Relaxed structures from a DFT study of atomic C adsorbed on Mo(110) precovered with 10.7 O per nm²

They can include metastable forms and reference structures, such as a clean host or a free molecule. Learned potentials proposed many of the starting structures, and made any amorphous part.

A slab (CMo64O12), relaxed in rev-vdW-DF2 with the first 32 atoms held:
77
Lattice="10.9074 0 0 -3.6358 10.2836 0 0 0 20" pbc="T T F"
Mo 0 0 6
Mo 2.727 0 6
Mo 5.454 0 6
Mo 8.181 0 6
Mo -0.909 2.571 6
Mo 1.818 2.571 6
Mo 4.545 2.571 6
Mo 7.272 2.571 6
Mo -1.818 5.142 6
Mo 0.909 5.142 6
Mo 3.636 5.142 6
Mo 6.363 5.142 6
Mo -2.727 7.713 6
Mo 0 7.713 6
Mo 2.727 7.713 6
Mo 5.454 7.713 6
Mo 0.909 1.285 8.226
Mo 3.636 1.285 8.226
Mo 6.363 1.285 8.226
Mo 9.089 1.285 8.226
Mo 0 3.856 8.226
Mo 2.727 3.856 8.226
Mo 5.454 3.856 8.226
Mo 8.181 3.856 8.226
Mo -0.909 6.427 8.226
Mo 1.818 6.427 8.226
Mo 4.545 6.427 8.226
Mo 7.272 6.427 8.226
Mo -1.818 8.998 8.226
Mo 0.909 8.998 8.226
Mo 3.636 8.998 8.226
Mo 6.363 8.998 8.226
Mo 3.63 5.112 10.424
Mo 5.475 7.704 10.434
Mo 0.038 -0.001 10.463
Mo 8.22 0 10.463
Mo -0.907 2.572 10.461
Mo 1.834 2.55 10.466
Mo 4.587 2.565 10.48
Mo 7.297 2.566 10.483
Mo -1.811 5.126 10.466
Mo 0.881 5.122 10.461
Mo 6.372 5.142 10.457
Mo -2.721 7.697 10.479
Mo 0.027 7.68 10.469
Mo 2.749 7.678 10.515
Mo -0.851 10.263 10.487
Mo 1.87 10.262 10.491
Mo 4.497 6.376 12.601
Mo 7.222 6.39 12.594
Mo -1.634 9.016 12.637
Mo 3.771 1.193 12.724
Mo 6.493 1.233 12.746
Mo 1.055 1.263 12.731
Mo 9.28 1.318 12.73
Mo -0.016 3.714 12.725
Mo 2.746 3.717 12.651
Mo 5.412 3.812 12.671
Mo 1.664 6.031 12.72
Mo 1.189 8.862 12.733
Mo 4.044 9.198 12.696
Mo 8.134 3.839 12.752
Mo -0.993 6.395 12.764
Mo 6.69 9.075 12.787
C 2.833 7.627 12.874
O 5.833 7.476 13.716
O -0.351 8.04 13.822
O 5.09 0.223 13.882
O 2.364 0.284 13.898
O 1.377 2.894 13.921
O 4.067 2.873 13.879
O 6.717 2.916 13.894
O 8.455 5.537 13.896
O 10.58 0.344 13.967
O 7.873 0.41 13.967
O 9.469 2.927 13.962
O 0.309 5.368 13.952

A slab (CMo64O12), relaxed in rev-vdW-DF2 with the first 32 atoms held:
77
Lattice="10.9074 0 0 -3.6358 10.2836 0 0 0 20" pbc="T T F"
Mo 0 0 6
Mo 2.727 0 6
Mo 5.454 0 6
Mo 8.181 0 6
Mo -0.909 2.571 6
Mo 1.818 2.571 6
Mo 4.545 2.571 6
Mo 7.272 2.571 6
Mo -1.818 5.142 6
Mo 0.909 5.142 6
Mo 3.636 5.142 6
Mo 6.363 5.142 6
Mo -2.727 7.713 6
Mo 0 7.713 6
Mo 2.727 7.713 6
Mo 5.454 7.713 6
Mo 0.909 1.285 8.226
Mo 3.636 1.285 8.226
Mo 6.363 1.285 8.226
Mo 9.089 1.285 8.226
Mo 0 3.856 8.226
Mo 2.727 3.856 8.226
Mo 5.454 3.856 8.226
Mo 8.181 3.856 8.226
Mo -0.909 6.427 8.226
Mo 1.818 6.427 8.226
Mo 4.545 6.427 8.226
Mo 7.272 6.427 8.226
Mo -1.818 8.998 8.226
Mo 0.909 8.998 8.226
Mo 3.636 8.998 8.226
Mo 6.363 8.998 8.226
Mo 7.338 2.583 10.426
Mo 0.913 5.139 10.449
Mo 3.64 5.146 10.45
Mo 5.411 7.696 10.444
Mo -0.837 2.569 10.491
Mo 1.886 2.567 10.461
Mo 4.608 2.582 10.457
Mo -1.779 5.139 10.463
Mo 6.377 5.146 10.454
Mo -0.031 7.71 10.496
Mo 2.699 7.705 10.486
Mo 8.132 7.7 10.458
Mo 1.838 10.244 10.508
Mo -3.608 10.279 10.452
Mo -0.886 10.254 10.479
Mo 4.603 10.282 10.524
Mo 6.753 1.336 12.646
Mo 5.549 3.789 12.644
Mo 7.236 6.36 12.576
Mo 1.33 1.307 12.699
Mo 4.029 1.301 12.668
Mo 9.597 1.37 12.747
Mo 0.179 3.839 12.732
Mo 2.853 3.803 12.726
Mo 8.294 3.836 12.714
Mo 1.758 6.294 12.687
Mo -1.012 6.391 12.684
Mo 6.057 8.802 12.705
Mo -2.162 8.951 12.686
Mo 4.497 6.287 12.759
Mo 3.083 8.872 12.77
C 4.572 10.201 12.794
Mo 0.417 8.958 12.891
O 5.437 0.134 13.716
O -3.594 10.205 13.685
O -0.907 10.255 13.74
O 1.491 2.88 13.949
O 4.225 2.912 13.906
O 6.882 2.917 13.874
O 9.673 2.94 13.938
O 0.297 5.503 13.902
O 3.133 5.451 13.936
O 8.495 5.517 13.883
O 5.883 7.213 13.888
O 1.752 7.898 13.912

A slab (CMo64O12), relaxed in rev-vdW-DF2 with the first 32 atoms held:
77
Lattice="10.9074 0 0 -3.6358 10.2836 0 0 0 20" pbc="T T F"
Mo 0 0 6
Mo 2.727 0 6
Mo 5.454 0 6
Mo 8.181 0 6
Mo -0.909 2.571 6
Mo 1.818 2.571 6
Mo 4.545 2.571 6
Mo 7.272 2.571 6
Mo -1.818 5.142 6
Mo 0.909 5.142 6
Mo 3.636 5.142 6
Mo 6.363 5.142 6
Mo -2.727 7.713 6
Mo 0 7.713 6
Mo 2.727 7.713 6
Mo 5.454 7.713 6
Mo 0.909 1.285 8.226
Mo 3.636 1.285 8.226
Mo 6.363 1.285 8.226
Mo 9.089 1.285 8.226
Mo 0 3.856 8.226
Mo 2.727 3.856 8.226
Mo 5.454 3.856 8.226
Mo 8.181 3.856 8.226
Mo -0.909 6.427 8.226
Mo 1.818 6.427 8.226
Mo 4.545 6.427 8.226
Mo 7.272 6.427 8.226
Mo -1.818 8.998 8.226
Mo 0.909 8.998 8.226
Mo 3.636 8.998 8.226
Mo 6.363 8.998 8.226
Mo 7.336 2.586 10.437
Mo 0.915 5.134 10.444
Mo 5.415 7.69 10.418
Mo 8.159 7.7 10.431
Mo 8.236 0.002 10.506
Mo -0.829 2.553 10.496
Mo 1.897 2.565 10.469
Mo 4.617 2.578 10.459
Mo -1.794 5.142 10.481
Mo 3.649 5.142 10.477
Mo 6.39 5.148 10.48
Mo -0.03 7.708 10.493
Mo 2.686 7.716 10.469
Mo 1.849 10.249 10.49
Mo -3.586 10.254 10.459
Mo -0.868 10.254 10.473
Mo 6.137 8.819 12.603
Mo 1.359 1.276 12.701
Mo 4.06 1.314 12.662
Mo 6.786 1.329 12.667
Mo 0.202 3.826 12.74
Mo 2.881 3.804 12.746
Mo 5.581 3.785 12.71
Mo 8.355 3.782 12.716
Mo 1.728 6.28 12.686
Mo 7.167 6.341 12.67
Mo -1.028 6.366 12.678
Mo 4.482 6.353 12.685
Mo -2.113 8.89 12.696
Mo 9.625 1.353 12.765
Mo 3.182 8.792 12.759
C 4.604 10.18 12.799
Mo 0.486 8.967 12.865
O 5.448 0.157 13.707
O -3.556 10.157 13.662
O -0.88 10.222 13.727
O 1.514 2.859 13.939
O 4.22 2.883 13.944
O 6.94 2.876 13.9
O 0.292 5.485 13.913
O 3.115 5.474 13.907
O 5.81 5.453 13.886
O 8.514 5.473 13.878
O 1.809 7.9 13.899
O 9.712 2.907 13.961

A slab (CMo64O12), relaxed in rev-vdW-DF2 with the first 32 atoms held:
77
Lattice="10.9074 0 0 -3.6358 10.2836 0 0 0 20" pbc="T T F"
Mo 0 0 6
Mo 2.727 0 6
Mo 5.454 0 6
Mo 8.181 0 6
Mo -0.909 2.571 6
Mo 1.818 2.571 6
Mo 4.545 2.571 6
Mo 7.272 2.571 6
Mo -1.818 5.142 6
Mo 0.909 5.142 6
Mo 3.636 5.142 6
Mo 6.363 5.142 6
Mo -2.727 7.713 6
Mo 0 7.713 6
Mo 2.727 7.713 6
Mo 5.454 7.713 6
Mo 0.909 1.285 8.226
Mo 3.636 1.285 8.226
Mo 6.363 1.285 8.226
Mo 9.089 1.285 8.226
Mo 0 3.856 8.226
Mo 2.727 3.856 8.226
Mo 5.454 3.856 8.226
Mo 8.181 3.856 8.226
Mo -0.909 6.427 8.226
Mo 1.818 6.427 8.226
Mo 4.545 6.427 8.226
Mo 7.272 6.427 8.226
Mo -1.818 8.998 8.226
Mo 0.909 8.998 8.226
Mo 3.636 8.998 8.226
Mo 6.363 8.998 8.226
Mo 1.889 2.574 10.45
Mo 4.616 2.585 10.444
Mo 7.336 2.575 10.407
Mo 0.907 5.139 10.447
Mo 6.374 5.136 10.447
Mo 2.701 7.697 10.441
Mo -0.839 2.549 10.478
Mo -1.808 5.134 10.499
Mo 3.653 5.13 10.476
Mo -0.044 7.723 10.522
Mo 5.443 7.694 10.454
Mo 8.162 7.722 10.482
Mo -3.574 10.249 10.501
Mo -0.851 10.274 10.457
Mo 1.832 10.252 10.489
Mo 4.577 10.267 10.494
Mo 6.659 1.271 12.584
Mo 1.322 1.299 12.67
Mo 3.992 1.373 12.654
Mo 9.507 1.401 12.722
Mo 0.198 3.83 12.723
Mo 2.872 3.813 12.726
Mo 5.644 3.761 12.716
Mo 8.296 3.792 12.673
Mo 1.726 6.268 12.687
Mo 4.485 6.318 12.676
Mo 7.176 6.304 12.697
Mo -0.987 6.359 12.688
Mo 3.31 8.644 12.704
Mo 6.121 8.874 12.748
Mo -2.112 8.895 12.827
C 4.552 10.185 12.791
Mo 0.516 9.04 12.905
O -0.036 0.139 13.706
O -0.905 10.242 13.739
O 5.335 0.335 13.767
O 1.497 2.887 13.925
O 4.25 2.927 13.932
O 9.658 2.951 13.927
O 5.809 5.392 13.903
O 8.546 5.41 13.863
O 0.311 5.489 13.929
O 3.119 5.47 13.903
O 7.429 7.899 13.917
O 1.871 7.952 13.861

A slab (Mo64O12), relaxed in rev-vdW-DF2 with the first 32 atoms held:
76
Lattice="10.9074 0 0 -3.6358 10.2836 0 0 0 20" pbc="T T F"
Mo 0 0 6
Mo 2.727 0 6
Mo 5.454 0 6
Mo 8.181 0 6
Mo -0.909 2.571 6
Mo 1.818 2.571 6
Mo 4.545 2.571 6
Mo 7.272 2.571 6
Mo -1.818 5.142 6
Mo 0.909 5.142 6
Mo 3.636 5.142 6
Mo 6.363 5.142 6
Mo -2.727 7.713 6
Mo 0 7.713 6
Mo 2.727 7.713 6
Mo 5.454 7.713 6
Mo 0.909 1.285 8.226
Mo 3.636 1.285 8.226
Mo 6.363 1.285 8.226
Mo 9.089 1.285 8.226
Mo 0 3.856 8.226
Mo 2.727 3.856 8.226
Mo 5.454 3.856 8.226
Mo 8.181 3.856 8.226
Mo -0.909 6.427 8.226
Mo 1.818 6.427 8.226
Mo 4.545 6.427 8.226
Mo 7.272 6.427 8.226
Mo -1.818 8.998 8.226
Mo 0.909 8.998 8.226
Mo 3.636 8.998 8.226
Mo 6.363 8.998 8.226
Mo 3.652 5.114 10.415
Mo 5.462 7.686 10.441
Mo -0.902 2.57 10.487
Mo 1.83 2.562 10.481
Mo 4.574 2.562 10.483
Mo 7.298 2.554 10.483
Mo -1.796 5.13 10.461
Mo 0.916 5.143 10.476
Mo 6.389 5.128 10.459
Mo -2.708 7.695 10.461
Mo 0.042 7.689 10.474
Mo 2.761 7.677 10.452
Mo 4.578 10.248 10.502
Mo -3.616 10.272 10.469
Mo -0.875 10.264 10.492
Mo 1.859 10.254 10.491
Mo 1.925 6.292 12.643
Mo 4.581 6.36 12.646
Mo 7.317 6.414 12.565
Mo -1.674 8.987 12.648
Mo 1.005 1.241 12.736
Mo 3.741 1.198 12.729
Mo 6.468 1.209 12.732
Mo 9.205 1.253 12.737
Mo 0.018 3.789 12.725
Mo 2.752 3.756 12.654
Mo 5.422 3.8 12.676
Mo -0.9 6.42 12.75
Mo 1.138 8.903 12.735
Mo 3.786 8.917 12.682
Mo 6.573 9 12.72
Mo 8.152 3.842 12.759
O 0.531 5.49 13.843
O 5.246 7.857 13.81
O -0.349 8.043 13.849
O 5.068 0.239 13.906
O 7.785 0.226 13.874
O 2.32 0.271 13.893
O 10.529 0.291 13.935
O 1.376 2.896 13.897
O 4.052 2.875 13.88
O 6.74 2.901 13.893
O 9.491 2.898 13.921
O 8.524 5.549 13.881
